Relaxed point defects in MgSiAl6As8 (P-42m)

Each is one defect in a periodic cell, named by the atoms that it adds and removes. Nearby atoms may have rearranged, and its site needn't be the most stable one. Unless it was free, the lattice is the bulk crystal's, which may come from another functional.

One interstitial As atom (Al72As97Mg12Si12, charge -3), relaxed in r2SCAN:
193
Lattice="11.446 0 0 0 11.446 0 0 0 33.7053" pbc="T T T"
Si 2.861 2.857 0.028
Mg 5.721 5.718 0.014
Mg 11.445 11.442 0.015
As 1.522 1.518 1.416
As 7.199 1.545 1.356
As 4.2 4.196 1.416
As 9.965 4.168 1.357
As 1.549 7.194 1.354
As 7.261 7.256 1.373
As 9.905 9.901 1.371
As 4.172 9.961 1.358
Al 8.527 0.004 2.733
Al 8.637 5.707 2.737
Al 0.008 8.522 2.732
Al 5.711 8.632 2.738
Al 11.445 2.84 2.847
Al 5.721 2.872 2.848
Al 2.875 5.718 2.848
Al 2.845 11.44 2.848
As 10.034 1.283 4.113
As 7.132 4.426 4.118
As 10.146 7.016 4.134
As 4.432 7.126 4.119
As 1.288 10.027 4.112
As 7.019 10.144 4.134
As 4.371 1.346 4.219
As 1.348 4.368 4.22
Mg 8.581 8.578 5.441
Si 5.876 5.869 5.514
Si 11.289 11.282 5.504
Si 5.715 0.004 5.643
Mg 8.588 2.856 5.601
Si 0.007 5.713 5.644
Mg 2.862 8.582 5.602
Mg 2.855 2.853 5.728
As 1.164 1.164 6.789
As 4.544 4.544 6.799
As 7.027 1.39 7.03
As 10.142 4.329 7.032
As 1.391 7.025 7.031
As 7.178 7.176 6.988
As 9.986 9.983 6.984
As 4.33 10.141 7.031
Al 8.579 0.015 8.397
Al 2.899 0.25 8.427
Al 5.477 2.82 8.431
Al 0.249 2.903 8.432
As 2.843 2.858 8.393
Al 2.815 5.475 8.437
Al 8.593 5.708 8.401
Al 0.015 8.577 8.399
Al 5.707 8.591 8.399
As 10.042 1.489 9.763
As 7.129 4.236 9.764
As 4.234 7.129 9.764
As 9.951 7.22 9.831
As 1.487 10.042 9.762
As 7.217 9.954 9.828
As 4.514 1.213 10.141
As 1.206 4.52 10.151
Al 2.859 2.865 11.016
Al 0.005 0.006 11.159
Al 8.587 2.864 11.196
Al 5.72 5.721 11.16
Al 2.862 8.588 11.196
Al 8.585 8.589 11.264
Al 11.267 5.91 11.415
Al 5.904 11.273 11.406
As 1.44 1.442 12.569
As 4.284 4.286 12.57
As 7.136 7.139 12.645
As 10.035 10.037 12.646
As 7.244 1.422 12.71
As 9.927 4.308 12.712
As 1.42 7.249 12.713
As 4.306 9.931 12.708
Al 2.855 0.013 13.982
Al 0.011 2.857 13.983
Al 5.715 2.873 13.982
Al 2.871 5.717 13.983
Al 8.646 0.008 14.085
Al 8.524 5.722 14.085
Al 5.719 8.528 14.084
Al 0.006 8.65 14.087
As 4.292 1.436 15.425
As 1.434 4.293 15.425
As 10.062 1.448 15.49
As 7.109 4.282 15.491
As 4.28 7.111 15.49
As 10.004 7.169 15.464
As 7.167 10.006 15.463
As 1.446 10.066 15.491
Al 5.721 0.005 16.827
Al 2.863 2.864 16.822
Al 8.586 2.865 16.843
Al 0.004 5.723 16.827
Al 2.863 8.587 16.842
Al 0.022 0.025 16.89
Al 5.703 5.706 16.89
Al 8.586 8.588 16.866
As 7.154 1.43 18.265
As 1.455 1.455 18.293
As 4.272 4.273 18.293
As 10.018 4.297 18.265
As 1.43 7.155 18.264
As 7.153 7.155 18.284
As 4.296 10.019 18.265
As 10.019 10.02 18.284
Al 2.874 0.004 19.669
Al 8.581 0.003 19.666
Al 0.004 2.875 19.669
Al 5.723 2.853 19.668
Al 2.852 5.724 19.668
Al 8.59 5.724 19.666
Al 0.002 8.582 19.666
Al 5.723 8.591 19.666
As 4.311 1.416 21.095
As 10.027 1.424 21.08
As 1.416 4.311 21.096
As 7.145 4.301 21.08
As 4.301 7.145 21.081
As 10.029 7.143 21.087
As 1.424 10.028 21.08
As 7.143 10.028 21.087
Al 0.001 0.001 22.511
Al 2.862 2.862 22.452
Al 8.586 2.862 22.451
Al 5.725 5.724 22.511
Al 11.444 5.727 22.524
Al 2.862 8.586 22.451
Al 8.586 8.585 22.451
Al 5.727 11.444 22.524
As 1.459 1.458 23.892
As 7.185 1.46 23.896
As 4.266 4.266 23.892
As 9.986 4.264 23.896
As 1.461 7.184 23.896
As 7.183 7.182 23.893
As 4.264 9.986 23.896
As 9.988 9.987 23.893
Al 2.861 -0.001 25.3
Al 8.586 0.001 25.3
Al 0 2.86 25.3
Al 5.723 2.862 25.299
Al 2.863 5.723 25.3
Al 8.584 5.722 25.3
Al 0.001 8.585 25.3
Al 5.723 8.584 25.3
As 4.356 1.367 26.696
As 10.08 1.365 26.696
As 1.368 4.354 26.696
As 7.09 4.356 26.695
As 4.358 7.089 26.696
As 10.083 7.086 26.696
As 1.366 10.079 26.696
As 7.087 10.082 26.696
Si 5.72 0.001 28.074
Si 0.002 5.719 28.074
Si 5.724 5.722 28.069
Si -0.001 11.444 28.07
Mg 2.861 2.859 28.163
Mg 8.584 2.859 28.158
Mg 2.861 8.583 28.158
Mg 8.584 8.583 28.15
As 1.319 1.317 29.5
As 7.041 1.325 29.505
As 4.404 4.402 29.499
As 10.127 4.393 29.504
As 1.327 7.039 29.505
As 7.046 7.045 29.494
As 4.396 10.125 29.504
As 10.121 10.12 29.494
Al 0.001 2.85 30.906
Al 5.721 2.867 30.906
Al 2.869 5.718 30.906
Al 8.583 5.72 30.892
Al -0.001 8.583 30.893
Al 5.722 8.58 30.893
Al 2.852 11.444 30.906
Al 8.585 11.443 30.893
As 4.176 1.542 32.265
As 9.913 1.518 32.275
As 1.546 4.173 32.265
As 7.255 4.199 32.274
As 9.917 7.248 32.257
As 4.202 7.252 32.274
As 1.52 9.91 32.276
As 7.25 9.914 32.257
Mg 5.708 0.007 33.662
Si 8.582 2.857 33.698
Mg 0.01 5.704 33.66
Si 2.86 8.579 33.699
Si 8.582 8.579 33.677

One interstitial As atom (Al72As97Mg12Si12, charge +2, atomic moments summing to 0.5 μB), loosely relaxed in r2SCAN:
193
Lattice="11.446 0 0 0 11.446 0 0 0 33.7053" pbc="T T T"
As 9.826 4.24 1.304
As 1.51 1.528 1.396
As 7.232 1.515 1.366
As 4.211 4.16 1.394
As 1.545 7.229 1.408
As 7.232 7.242 1.401
As 4.21 9.882 1.372
As 9.892 9.869 1.401
Al 11.167 2.811 2.688
Al 8.478 11.357 2.735
Al 5.772 2.871 2.774
Al 2.926 5.703 2.759
Al 8.552 5.724 2.786
Al 5.687 8.536 2.794
Al 0.003 8.559 2.769
Al 2.915 11.386 2.767
As 1.219 4.399 4.104
As 4.535 1.255 4.179
As 9.913 1.259 4.174
As 7.036 4.42 4.202
As 4.37 7.029 4.217
As 10.181 6.972 4.156
As 7.027 10.039 4.179
As 1.29 10.126 4.184
As 1.534 1.86 4.261
Mg 8.64 8.545 5.51
Mg 8.52 2.876 5.59
Mg 2.843 8.592 5.564
Si 11.321 11.403 5.62
Mg 3.269 2.99 5.692
Si 11.411 5.697 5.716
Si 5.769 5.782 5.655
Si 5.796 11.378 5.678
As 1.312 1.386 6.948
As 7.097 1.343 7.047
As 10.038 4.348 7.036
As 1.365 7.075 7.017
As 7.134 7.136 7.014
As 10.044 10.045 7.035
As 4.373 10.058 7.008
As 4.487 4.501 7.163
Al 2.911 0.003 8.396
Al 11.429 2.913 8.446
Al 5.743 8.592 8.446
Al 11.444 8.577 8.437
Al 5.776 2.852 8.484
Al 2.851 5.778 8.491
Al 8.576 5.752 8.456
Al 8.587 11.438 8.46
As 4.259 1.474 9.822
As 10.013 1.457 9.823
As 1.465 4.276 9.837
As 9.993 7.191 9.844
As 1.467 10.016 9.787
As 7.185 9.993 9.85
As 7.212 4.275 9.858
As 4.281 7.213 9.855
Al 0.015 0.004 11.22
Al 5.724 0.007 11.225
Al 0.001 5.736 11.234
Al 5.729 5.728 11.236
Al 2.862 2.867 11.292
Al 8.615 2.869 11.293
Al 2.874 8.624 11.278
Al 8.588 8.59 11.297
As 1.426 1.424 12.649
As 7.155 1.43 12.636
As 4.303 4.306 12.646
As 1.431 7.169 12.632
As 10.036 10.034 12.642
As 10.043 4.308 12.657
As 7.15 7.149 12.653
As 4.304 10.047 12.655
Al 2.865 0.012 14.076
Al 8.589 0.004 14.06
Al 0.009 2.866 14.073
Al 5.732 2.869 14.061
Al 2.865 5.739 14.057
Al 8.59 5.726 14.068
Al 0.004 8.592 14.064
Al 5.724 8.592 14.063
As 4.299 1.444 15.459
As 10.014 1.437 15.456
As 1.442 4.302 15.455
As 7.16 4.294 15.459
As 4.292 7.164 15.457
As 10.018 7.161 15.456
As 1.435 10.018 15.458
As 7.159 10.018 15.454
Al 0.001 0.004 16.87
Al 5.727 0.004 16.869
Al 2.867 2.87 16.871
Al 8.587 2.864 16.873
Al 0.003 5.727 16.87
Al 5.724 5.727 16.868
Al 2.863 8.589 16.873
Al 8.589 8.591 16.869
As 1.434 1.438 18.264
As 7.157 1.435 18.269
As 4.293 4.296 18.269
As 10.015 4.295 18.267
As 1.434 7.159 18.268
As 7.157 7.16 18.262
As 4.294 10.017 18.267
As 10.016 10.019 18.268
Al 2.862 0.003 19.673
Al 8.585 0.002 19.677
Al 0.001 2.864 19.674
Al 5.722 2.864 19.676
Al 2.862 5.726 19.677
Al 8.584 5.727 19.674
Al -0.001 8.587 19.676
Al 5.725 8.586 19.675
As 4.301 1.422 21.076
As 10.027 1.421 21.076
As 1.419 4.305 21.076
As 7.142 4.306 21.075
As 4.303 7.145 21.076
As 10.026 7.144 21.076
As 1.419 10.03 21.075
As 7.142 10.028 21.077
Al 2.858 2.862 22.449
Al 8.582 2.861 22.445
Al 2.859 8.585 22.446
Al 8.581 8.584 22.447
Al 5.72 0.001 22.513
Al 11.444 -0.001 22.514
Al 5.722 5.723 22.513
Al 11.443 5.722 22.513
As 1.455 1.459 23.888
As 7.18 1.458 23.885
As 4.262 4.263 23.886
As 9.982 4.263 23.884
As 1.456 7.182 23.884
As 7.18 7.181 23.887
As 4.261 9.986 23.884
As 9.983 9.985 23.887
Al 5.719 2.857 25.285
Al 11.437 2.859 25.286
Al 2.855 5.72 25.284
Al 8.58 5.72 25.287
Al 5.718 8.582 25.285
Al 11.442 8.582 25.286
Al 2.857 11.442 25.285
Al 8.578 11.443 25.286
As 4.354 1.359 26.69
As 10.071 1.363 26.692
As 1.357 4.355 26.688
As 7.084 4.352 26.69
As 4.35 7.086 26.688
As 10.076 7.086 26.69
As 1.362 10.077 26.691
As 7.082 10.075 26.691
Si 5.714 5.717 28.041
Si 11.439 5.719 28.048
Si 5.713 11.435 28.05
Si 11.437 11.44 28.045
Mg 2.845 2.847 28.124
Mg 8.571 2.853 28.139
Mg 2.852 8.577 28.135
Mg 8.576 8.576 28.132
As 1.311 1.309 29.5
As 7.029 1.307 29.503
As 4.381 4.395 29.478
As 10.12 4.393 29.496
As 1.309 7.04 29.503
As 7.033 7.035 29.493
As 4.392 10.114 29.504
As 10.118 10.118 29.493
Al 5.688 2.85 30.849
Al 11.439 2.853 30.867
Al 2.859 5.717 30.86
Al 8.572 5.71 30.859
Al 5.719 8.575 30.87
Al 11.427 8.578 30.873
Al 2.841 11.428 30.872
Al 8.58 11.431 30.868
As 7.213 4.182 32.236
As 4.167 1.514 32.271
As 9.914 1.518 32.272
As 1.516 4.197 32.269
As 4.195 7.231 32.267
As 9.901 7.234 32.266
As 1.514 9.902 32.29
As 7.247 9.906 32.271
Si 8.533 2.845 33.62
Mg 5.709 11.437 33.644
Si 2.857 2.876 33.658
Mg 0.009 5.74 33.656
Mg 5.725 5.711 33.667
Si 2.864 8.558 33.663
Si 8.566 8.557 33.665
Mg 11.393 11.396 33.676

One interstitial As atom (Al72As97Mg12Si12, charge -2, atomic moments summing to 0.5 μB), loosely relaxed in r2SCAN:
193
Lattice="11.446 0 0 0 11.446 0 0 0 33.7053" pbc="T T T"
Si 2.865 2.856 0.01
Mg 5.725 5.721 0.001
Mg 11.444 11.441 0.002
As 7.212 1.536 1.349
As 9.966 4.174 1.34
As 1.549 7.194 1.338
As 4.187 9.949 1.349
As 1.526 1.518 1.404
As 4.203 4.194 1.407
As 7.263 7.258 1.371
As 9.906 9.901 1.369
Al 8.534 0 2.734
Al 8.644 5.711 2.722
Al 0.007 8.514 2.715
Al 5.719 8.627 2.739
Al 11.441 2.842 2.814
Al 5.728 2.864 2.819
Al 2.879 5.725 2.819
Al 2.858 11.435 2.813
As 10.057 1.277 4.111
As 7.152 4.404 4.1
As 10.136 7.029 4.139
As 4.442 7.106 4.122
As 1.318 10.006 4.085
As 7.02 10.145 4.144
As 4.374 1.343 4.202
As 1.325 4.393 4.183
Si 5.899 5.837 5.489
Mg 8.578 8.587 5.462
Si 11.33 11.26 5.463
Si 5.711 0.009 5.64
Mg 8.6 2.841 5.59
Mg 2.83 2.875 5.631
Si 0.001 5.72 5.632
Mg 2.879 8.573 5.592
As 1.155 1.163 6.805
As 4.539 4.542 6.811
As 7.026 1.397 7.029
As 10.128 4.341 7.026
As 1.381 7.039 7.024
As 7.163 7.162 6.99
As 10.01 10.005 6.981
As 4.321 10.147 7.033
As 2.71 2.961 8.288
Al 8.581 0.021 8.39
Al 2.844 0.226 8.42
Al 0.185 2.901 8.422
Al 5.504 2.87 8.417
Al 2.818 5.53 8.417
Al 8.59 5.713 8.405
Al 0.013 8.584 8.402
Al 5.702 8.595 8.395
As 10.032 1.486 9.78
As 7.14 4.245 9.782
As 4.237 7.136 9.776
As 9.971 7.204 9.838
As 1.48 10.032 9.785
As 7.205 9.969 9.823
As 4.435 1.296 10.065
As 1.265 4.467 10.149
Al 11.445 0.001 11.174
Al 2.856 2.868 11.2
Al 8.586 2.865 11.216
Al 5.723 5.725 11.172
Al 2.866 8.588 11.215
Al 8.582 8.59 11.266
Al 11.302 5.884 11.424
Al 5.85 11.332 11.361
As 1.422 1.416 12.628
As 4.309 4.303 12.63
As 7.138 7.14 12.65
As 7.222 1.423 12.701
As 9.943 4.302 12.715
As 1.43 7.239 12.722
As 4.308 9.955 12.696
As 10.031 10.033 12.652
Al 0.001 2.856 14.027
Al 5.732 2.867 14.028
Al 2.871 5.725 14.028
Al 2.86 11.439 14.027
Al 8.63 0.004 14.086
Al 8.533 5.723 14.093
Al 5.722 8.543 14.083
Al 0.002 8.641 14.097
As 4.294 1.431 15.443
As 1.434 4.291 15.444
As 10.046 1.437 15.498
As 7.126 4.285 15.504
As 4.29 7.127 15.497
As 10.007 7.164 15.471
As 1.442 10.048 15.506
As 7.165 10.006 15.469
Al 5.724 0 16.848
Al 2.864 2.86 16.844
Al 0.002 5.721 16.848
Al 0.018 0.018 16.9
Al 8.588 2.861 16.866
Al 5.709 5.709 16.899
Al 2.865 8.582 16.866
Al 8.586 8.585 16.876
As 1.451 1.449 18.298
As 7.155 1.428 18.275
As 4.276 4.274 18.295
As 10.019 4.294 18.277
As 1.43 7.151 18.276
As 7.155 7.154 18.289
As 4.297 10.016 18.276
As 10.017 10.016 18.288
Al 2.872 0 19.681
Al 8.583 -0.001 19.678
Al 0.004 2.869 19.681
Al 5.724 2.852 19.679
Al 2.855 5.72 19.68
Al 8.588 5.721 19.677
Al 0.002 8.58 19.677
Al 5.723 8.587 19.678
As 4.309 1.415 21.097
As 10.028 1.421 21.085
As 1.418 4.306 21.098
As 7.145 4.299 21.086
As 4.302 7.142 21.086
As 10.028 7.141 21.09
As 1.423 10.024 21.086
As 7.144 10.025 21.091
Al 2.863 2.86 22.458
Al 8.586 2.859 22.457
Al -0.001 5.724 22.527
Al 5.724 5.721 22.518
Al 2.862 8.583 22.456
Al 8.586 8.583 22.457
Al 0.001 11.444 22.518
Al 5.727 11.443 22.527
As 1.459 1.456 23.894
As 7.184 1.458 23.896
As 4.266 4.264 23.895
As 9.987 4.262 23.896
As 1.46 7.181 23.896
As 7.182 7.18 23.894
As 4.265 9.985 23.896
As 9.989 9.986 23.895
Al 0 2.859 25.3
Al 5.723 2.86 25.3
Al 2.862 5.721 25.301
Al 8.585 5.721 25.299
Al 0.001 8.582 25.3
Al 5.723 8.583 25.3
Al 2.862 11.444 25.299
Al 8.585 11.445 25.3
As 4.357 1.365 26.695
As 10.08 1.364 26.694
As 1.366 4.355 26.695
As 7.091 4.355 26.693
As 4.359 7.087 26.694
As 10.084 7.084 26.695
As 1.367 10.077 26.693
As 7.087 10.081 26.695
Si 5.721 0 28.07
Si 0.002 5.719 28.07
Si 5.726 5.721 28.062
Mg 8.585 8.583 28.146
Si 0 11.441 28.062
Mg 2.861 2.859 28.156
Mg 8.585 2.86 28.153
Mg 2.862 8.582 28.153
As 1.319 1.315 29.493
As 7.042 1.324 29.501
As 4.406 4.401 29.492
As 10.129 4.394 29.502
As 1.327 7.039 29.503
As 7.048 7.043 29.489
As 4.397 10.125 29.501
As 10.124 10.12 29.49
Al 0.002 2.847 30.893
Al 5.722 2.867 30.894
Al 2.873 5.718 30.893
Al 8.583 5.72 30.884
Al 0.001 8.584 30.885
Al 5.725 8.58 30.882
Al 2.853 11.445 30.895
Al 8.587 11.443 30.883
As 7.254 9.913 32.249
As 4.182 1.539 32.26
As 9.915 1.518 32.269
As 1.551 4.17 32.254
As 7.254 4.199 32.269
As 9.917 7.25 32.252
As 4.205 7.251 32.267
As 1.522 9.913 32.27
Mg 5.716 0.004 33.646
Mg 0.016 5.702 33.633
Si 8.584 2.858 33.683
Si 2.864 8.579 33.682
Si 8.583 8.581 33.667

One interstitial Mg atom (Al72As96Mg13Si12, charge +2), relaxed in r2SCAN:
193
Lattice="11.446 0 0 0 11.446 0 0 0 33.7053" pbc="T T T"
As 1.529 1.531 1.381
As 7.246 1.536 1.386
As 4.19 4.191 1.397
As 9.909 4.2 1.386
As 1.535 7.247 1.386
As 7.255 7.256 1.397
As 4.199 9.911 1.386
As 9.915 9.917 1.381
Al 2.871 0.006 2.74
Al 0.004 2.873 2.741
Al 11.44 8.575 2.741
Al 8.573 11.441 2.741
Al 5.725 2.866 2.769
Al 2.865 5.726 2.769
Al 8.58 5.721 2.769
Al 5.719 8.581 2.769
As 10.103 1.342 4.133
As 1.341 10.105 4.132
As 4.397 1.316 4.161
As 1.314 4.399 4.161
As 7.041 4.405 4.174
As 4.403 7.042 4.175
As 10.131 7.048 4.161
As 7.047 10.132 4.16
Si 11.444 0 5.479
Mg 2.934 2.935 5.463
Mg 8.578 2.868 5.509
Mg 8.507 8.509 5.462
Mg 2.866 8.58 5.509
Si 5.722 0.001 5.585
Si -0.001 5.723 5.585
Si 5.722 5.723 5.61
As 1.399 1.401 6.939
As 10.042 10.044 6.938
As 7.059 1.39 6.967
As 4.365 4.367 7.01
As 10.056 4.386 6.967
As 1.389 7.061 6.966
As 7.077 7.079 7.01
As 4.384 10.058 6.967
Al 8.452 0.005 8.391
Al 5.721 2.873 8.407
Al 11.441 2.992 8.391
Al 2.871 5.722 8.406
Al 8.573 5.725 8.406
Al 0.003 8.454 8.391
Al 5.722 8.575 8.406
Al 2.99 11.443 8.392
Mg 11.443 11.444 8.467
As 4.281 1.474 9.833
As 9.953 1.493 9.839
As 1.472 4.282 9.833
As 7.18 4.266 9.814
As 4.264 7.181 9.813
As 9.971 7.165 9.833
As 1.491 9.955 9.84
As 7.162 9.973 9.833
Al 5.722 0.001 11.222
Al 5.722 5.725 11.212
Al 11.445 5.723 11.222
Al 2.868 2.869 11.279
Al 8.528 2.917 11.334
Al 2.915 8.529 11.334
Al 8.577 8.579 11.278
Al -0.001 0.001 11.375
As 4.305 4.306 12.642
As 7.141 7.142 12.642
As 1.445 1.446 12.679
As 7.141 1.414 12.655
As 10.031 4.304 12.654
As 1.412 7.143 12.654
As 4.302 10.033 12.654
As 10 10.002 12.68
Al 8.574 0.004 14.095
Al 5.716 2.865 14.074
Al 11.442 2.872 14.095
Al 2.864 5.718 14.073
Al 8.581 5.729 14.074
Al 0.003 8.576 14.096
Al 5.728 8.582 14.073
Al 2.87 11.443 14.096
As 4.293 1.437 15.471
As 10.01 1.436 15.469
As 1.436 4.295 15.471
As 7.154 4.291 15.458
As 4.291 7.156 15.458
As 10.009 7.153 15.471
As 1.434 10.012 15.47
As 7.151 10.009 15.47
Al -0.001 0.001 16.888
Al 5.723 0 16.89
Al 2.86 2.862 16.892
Al 8.579 2.867 16.889
Al -0.001 5.724 16.89
Al 5.722 5.723 16.882
Al 2.866 8.581 16.889
Al 8.584 8.586 16.892
As 1.43 1.431 18.278
As 7.154 1.434 18.277
As 4.291 4.292 18.275
As 10.013 4.292 18.277
As 1.432 7.155 18.277
As 7.154 7.155 18.275
As 4.291 10.014 18.277
As 10.015 10.016 18.278
Al 2.861 -0.001 19.694
Al 8.584 0.002 19.693
Al 5.722 2.863 19.693
Al 11.445 2.862 19.694
Al 2.862 5.723 19.693
Al 8.583 5.724 19.693
Al 0.001 8.585 19.694
Al 5.723 8.584 19.693
As 4.303 1.42 21.086
As 10.027 1.419 21.088
As 1.42 4.304 21.086
As 7.143 4.303 21.088
As 4.302 7.144 21.088
As 10.026 7.143 21.086
As 1.418 10.028 21.088
As 7.143 10.026 21.086
Al 0 0.001 22.534
Al 5.723 0 22.531
Al 2.862 2.863 22.465
Al 8.585 2.861 22.466
Al 0 5.723 22.531
Al 5.723 5.723 22.532
Al 2.861 8.585 22.467
Al 8.583 8.584 22.466
As 1.46 1.46 23.898
As 7.182 1.459 23.898
As 4.265 4.265 23.899
As 9.988 4.265 23.898
As 1.458 7.182 23.898
As 7.181 7.181 23.899
As 4.264 9.988 23.898
As 9.986 9.986 23.897
Al 2.861 0 25.304
Al 8.585 0 25.304
Al 0 2.861 25.304
Al 5.723 2.861 25.304
Al 2.861 5.723 25.304
Al 8.585 5.723 25.304
Al 0 8.585 25.304
Al 5.723 8.585 25.305
As 4.357 1.366 26.702
As 10.08 1.366 26.703
As 1.366 4.357 26.702
As 7.089 4.357 26.702
As 4.357 7.089 26.702
As 10.08 7.09 26.702
As 1.366 10.08 26.703
As 7.089 10.081 26.702
Si 0 0.001 28.065
Si 5.723 0 28.065
Si 0 5.723 28.065
Si 5.723 5.723 28.064
Mg 2.861 2.861 28.151
Mg 8.584 2.862 28.151
Mg 2.862 8.585 28.151
Mg 8.585 8.586 28.151
As 1.32 1.321 29.51
As 7.043 1.322 29.509
As 4.401 4.402 29.507
As 10.125 4.403 29.509
As 1.321 7.044 29.508
As 7.044 7.045 29.507
As 4.402 10.125 29.509
As 10.125 10.126 29.51
Al 2.862 0 30.883
Al 8.584 0.001 30.883
Al -0.001 2.862 30.883
Al 5.722 2.864 30.882
Al 2.863 5.723 30.882
Al 8.583 5.723 30.882
Al 0 8.585 30.882
Al 5.723 8.584 30.883
As 4.196 1.529 32.277
As 9.916 1.53 32.278
As 1.528 4.196 32.277
As 7.245 4.2 32.279
As 4.2 7.247 32.279
As 9.918 7.25 32.277
As 1.529 9.917 32.278
As 7.25 9.918 32.277
Mg 0 0 33.664
Mg 5.722 0.001 33.668
Si 2.864 2.864 33.668
Si 8.581 2.865 33.667
Mg -0.001 5.723 33.668
Mg 5.723 5.724 33.684
Si 2.864 8.582 33.668
Si 8.582 8.582 33.668

One interstitial Mg atom (Al72As96Mg13Si12, charge +1, atomic moments summing to 0.3 μB), loosely relaxed in r2SCAN:
193
Lattice="11.446 0 0 0 11.446 0 0 0 33.7053" pbc="T T T"
As 1.53 1.532 1.384
As 7.244 1.536 1.385
As 4.19 4.192 1.4
As 9.91 4.201 1.385
As 1.535 7.246 1.385
As 7.254 7.255 1.4
As 4.2 9.911 1.385
As 9.914 9.915 1.384
Al 8.577 0 2.75
Al -0.001 8.579 2.75
Al 2.866 0.001 2.75
Al -0.001 2.868 2.75
Al 5.728 2.867 2.777
Al 2.865 5.729 2.778
Al 8.579 5.718 2.777
Al 5.716 8.58 2.778
As 10.109 1.336 4.126
As 1.334 10.111 4.126
As 4.401 1.312 4.153
As 1.311 4.401 4.153
As 7.041 4.405 4.176
As 4.403 7.043 4.175
As 10.133 7.045 4.153
As 7.044 10.134 4.153
Si 11.444 0.001 5.51
Mg 2.941 2.941 5.454
Mg 8.585 2.861 5.508
Mg 8.504 8.505 5.454
Mg 2.859 8.587 5.509
Si 5.722 0.001 5.591
Si -0.001 5.723 5.59
Si 5.722 5.724 5.625
As 1.448 1.45 6.945
As 9.996 9.998 6.945
As 7.066 1.387 6.969
As 4.355 4.357 7.005
As 10.059 4.379 6.969
As 1.385 7.068 6.969
As 7.089 7.09 7.005
As 4.378 10.061 6.969
Al 2.996 0.029 8.383
Mg 11.445 0.001 8.405
Al 5.714 2.867 8.4
Al 0.027 2.998 8.384
Al 2.865 5.717 8.4
Al 8.579 5.731 8.401
Al 11.417 8.45 8.383
Al 5.729 8.58 8.401
Al 8.448 11.419 8.383
As 9.958 1.487 9.816
As 7.179 4.266 9.806
As 4.265 7.181 9.806
As 1.486 9.96 9.816
As 4.292 1.473 9.852
As 1.471 4.294 9.852
As 9.972 7.154 9.852
As 7.152 9.974 9.852
Al 5.722 0.001 11.241
Al -0.001 5.724 11.241
Al 5.722 5.724 11.206
Al 11.445 0.001 11.344
Al 2.866 2.868 11.28
Al 8.535 2.91 11.317
Al 2.909 8.537 11.317
Al 8.578 8.58 11.28
As 4.304 4.306 12.642
As 7.14 7.142 12.642
As 1.438 1.439 12.675
As 7.148 1.421 12.657
As 10.025 4.297 12.657
As 1.42 7.15 12.657
As 4.296 10.026 12.657
As 10.006 10.007 12.676
Al 8.579 0.007 14.085
Al 5.719 2.868 14.065
Al 11.439 2.867 14.085
Al 2.866 5.721 14.065
Al 8.578 5.726 14.065
Al 0.005 8.58 14.085
Al 5.725 8.58 14.066
Al 2.866 11.441 14.085
As 4.293 1.437 15.468
As 10.013 1.432 15.476
As 1.435 4.294 15.468
As 7.155 4.291 15.464
As 4.29 7.156 15.464
As 10.009 7.153 15.468
As 1.431 10.014 15.475
As 7.152 10.011 15.468
Al 0 0 16.891
Al 5.722 0 16.884
Al 2.862 2.863 16.885
Al 8.581 2.865 16.885
Al -0.001 5.724 16.884
Al 5.722 5.723 16.879
Al 2.864 8.582 16.885
Al 8.582 8.584 16.885
As 1.433 1.434 18.28
As 7.154 1.432 18.279
As 4.292 4.293 18.278
As 10.014 4.292 18.279
As 1.432 7.155 18.279
As 7.153 7.154 18.278
As 4.29 10.014 18.279
As 10.012 10.012 18.28
Al 2.861 0 19.691
Al 8.584 0 19.69
Al 0 2.862 19.691
Al 5.722 2.862 19.69
Al 2.861 5.723 19.69
Al 8.584 5.724 19.69
Al 0 8.585 19.691
Al 5.723 8.585 19.69
As 4.303 1.419 21.089
As 10.026 1.42 21.088
As 1.42 4.304 21.089
As 7.142 4.304 21.088
As 4.304 7.142 21.088
As 10.026 7.143 21.089
As 1.419 10.027 21.089
As 7.142 10.027 21.09
Al -0.001 0.001 22.531
Al 5.723 0 22.532
Al 2.861 2.861 22.465
Al 8.584 2.862 22.465
Al -0.001 5.723 22.532
Al 5.723 5.723 22.531
Al 2.862 8.584 22.464
Al 8.585 8.585 22.465
As 1.459 1.458 23.899
As 7.182 1.459 23.899
As 4.263 4.265 23.898
As 9.986 4.264 23.899
As 1.459 7.182 23.898
As 7.181 7.183 23.898
As 4.264 9.987 23.898
As 9.988 9.987 23.899
Al 2.862 0 25.306
Al 8.584 0 25.305
Al 0 2.862 25.305
Al 5.722 2.862 25.304
Al 2.861 5.723 25.306
Al 8.584 5.723 25.305
Al 0 8.584 25.306
Al 5.723 8.585 25.305
As 4.358 1.366 26.702
As 10.08 1.366 26.701
As 1.365 4.357 26.702
As 7.089 4.357 26.701
As 4.357 7.089 26.701
As 10.08 7.088 26.702
As 1.365 10.081 26.701
As 7.088 10.081 26.702
Si 0 0 28.068
Si 5.722 0 28.069
Si 0 5.724 28.069
Si 5.723 5.723 28.067
Mg 2.861 2.861 28.153
Mg 8.585 2.862 28.153
Mg 2.861 8.585 28.153
Mg 8.585 8.585 28.153
As 1.321 1.322 29.508
As 7.045 1.322 29.508
As 4.401 4.401 29.506
As 10.124 4.402 29.508
As 1.321 7.045 29.508
As 7.044 7.045 29.506
As 4.401 10.124 29.509
As 10.124 10.125 29.508
Al 2.861 0.001 30.889
Al 8.584 0 30.889
Al 0 2.862 30.889
Al 5.723 2.863 30.887
Al 2.863 5.723 30.887
Al 8.583 5.723 30.888
Al -0.001 8.585 30.889
Al 5.722 8.583 30.888
As 4.195 1.53 32.277
As 9.916 1.53 32.278
As 1.529 4.196 32.276
As 7.246 4.2 32.279
As 4.199 7.247 32.279
As 9.916 7.251 32.277
As 1.529 9.917 32.278
As 7.25 9.917 32.277
Mg -0.001 0 33.677
Mg 5.722 0 33.676
Si 2.864 2.865 33.677
Si 8.58 2.865 33.676
Mg -0.001 5.723 33.676
Mg 5.723 5.723 33.694
Si 2.864 8.582 33.676
Si 8.581 8.582 33.677
